Relaxed structures: P63/mmc InGaO3(0001) on Pnma LaYO3(110)

6 cells of InGaO3(0001) on 1 of LaYO3(110), with [01-10] along [001]; the film is strained by +4.7% and +2.0% in the plane and −3.0% along its normal. The learned potential PET-MAD placed the film on the substrate, for up to three pairs of terminations. DFT then relaxed up to 6 Å on each side of the interface, with the rest of the substrate held and the rest of the film rigid, and the same atoms of each slab alone.

The strained slab of P63/mmc InGaO3(0001) alone (18 Ga, 18 In and 54 O atoms), relaxed in r2SCAN+rVV10:
90
Lattice="5.8676 0 0 0 10.437 0 0 0 32" pbc="T T F"
O 3.859 0.084 6.697
O 3.859 3.562 6.697
O 3.859 7.041 6.697
Ga 3.814 1.823 7.311
Ga 3.814 5.302 7.311
Ga 3.814 8.781 7.311
O 3.553 1.823 9.1
O 3.553 5.302 9.1
O 3.553 8.781 9.1
O 0.554 0.083 9.212
O 0.554 3.563 9.211
O 0.554 7.041 9.211
In 1.506 1.823 10.123
In 1.506 5.302 10.123
In 1.506 8.781 10.123
In 4.542 0.084 10.252
In 4.542 3.562 10.252
In 4.542 7.042 10.252
O 2.569 0.084 11.136
O 2.569 3.562 11.136
O 2.569 7.042 11.136
O 5.437 1.823 11.196
O 5.438 5.302 11.195
O 5.437 8.781 11.196
Ga 2.567 0.084 13.084
O 4.537 0.084 13.084
O 1.603 1.823 13.084
Ga 5.501 1.823 13.084
Ga 2.567 3.563 13.084
O 4.537 3.563 13.084
O 1.603 5.302 13.084
Ga 5.501 5.302 13.084
Ga 2.567 7.042 13.084
O 4.537 7.042 13.084
O 1.603 8.781 13.084
Ga 5.501 8.781 13.084
O 2.548 0.083 15.008
O 5.482 1.822 15.008
O 2.548 3.562 15.008
O 5.482 5.301 15.008
O 2.548 7.041 15.008
O 5.482 8.78 15.008
In 4.508 0.083 16.003
In 1.575 1.823 16.003
In 4.508 3.562 16.003
In 1.575 5.302 16.003
In 4.508 7.041 16.003
In 1.575 8.781 16.003
O 0.601 0.082 16.998
O 3.535 1.821 16.998
O 0.601 3.561 16.998
O 3.535 5.3 16.998
O 0.601 7.04 16.998
O 3.535 8.78 16.998
Ga 0.581 0.083 18.922
O 4.479 0.082 18.923
O 1.545 1.822 18.923
Ga 3.515 1.823 18.922
Ga 0.581 3.562 18.922
O 4.479 3.561 18.923
O 1.545 5.301 18.923
Ga 3.515 5.302 18.922
Ga 0.581 7.041 18.922
O 4.479 7.04 18.923
O 1.545 8.78 18.923
Ga 3.515 8.781 18.922
O 0.641 0.083 20.813
O 0.641 3.562 20.813
O 0.641 7.041 20.813
O 3.507 1.821 20.872
O 3.507 5.3 20.872
O 3.507 8.779 20.872
In 1.536 1.822 21.761
In 1.536 5.301 21.761
In 1.536 8.78 21.761
In 4.57 0.084 21.887
In 4.57 3.563 21.887
In 4.57 7.042 21.887
O 5.519 1.824 22.788
O 5.519 5.303 22.788
O 5.519 8.782 22.788
O 2.525 0.084 22.913
O 2.525 3.563 22.913
O 2.525 7.042 22.913
Ga 2.278 0.084 24.712
Ga 2.278 3.563 24.712
Ga 2.278 7.042 24.712
O 2.232 1.823 25.333
O 2.232 5.302 25.333
O 2.232 8.781 25.333
